Computed properties of ZrNb3Os (R3m)

ZrNb3Os was derived from Ti4Ru (R-3m; itself a constructed crystal) by replacing Ti by Zr, then replacing 75% of the Zr by Nb in an ordered pattern, then replacing Ru by Os.

Method
We optimised the atoms and lattice with plane-wave r2SCAN in VASP, keeping the symmetry. We then ran the hybrid HSE06 (VASP) on the result. For comparison we relaxed it with PBEsol (VASP) and the machine-learned potential PET-OMat-S.

Computing times, on virtual CPUs of a shared Intel Xeon server
Method | k-points | One run
r2SCAN (VASP) | 10×10×10 | not given
r2SCAN (GPAW) | 10×10×10 | 2.7 min on 8 CPUs
PBEsol (VASP) | 10×10×10 | not given
MS-PBEl (VASP) | 10×10×10 | not given
revTPSS (VASP) | 10×10×10 | not given
HSE06 (VASP) | 8×8×8 | not given
PET-OMat-S | n/a | under 1 s on 1 CPU
One run is the wall time to compute the 5-atom cell from scratch, at fixed geometry with those k-points, plus any analysis of its bands, orbitals and charges, which differs between methods. HSE06 (VASP) takes its exact exchange from every second k-point along each axis.

HSE06 tends to make a metal's bands too wide and its moments too large, so a GGA is often nearer to measurement. The density of states is a broadened average over interpolated bands, and can be 20% or more from the value at the Fermi level itself.

Structure
The crystal is trigonal (R3m). Its primitive cell in POSCAR format:
ZrNb3Os
1.0
2.3164 1.3374 4.7327
-2.3164 1.3374 4.7327
0 -2.6747 4.7327
Zr Nb Os
1 3 1
Direct
0.1941 0.1941 0.1941
0.8011 0.8011 0.8011
0.4007 0.4007 0.4007
0.6077 0.6077 0.6077
0.9963 0.9963 0.9963

Stability
At 0 K, PET-OMat-S finds no imaginary vibration in a supercell of 40 atoms.

Properties
Property | r2SCAN | HSE06 | PBEsol | PET-OMat-S
Formation energy (eV/atom) | −0.193 | n/a | −0.171 | −0.158
Volume per atom (Å³) | 17.59 | n/a | 17.14 | 17.92
Bulk modulus (GPa) | n/a | n/a | n/a | 185
Density of states at E_F (states/eV per atom) | 0.89 | 0.74 | 0.86 | n/a

It has no band gap in r2SCAN. It has none in HSE06 either.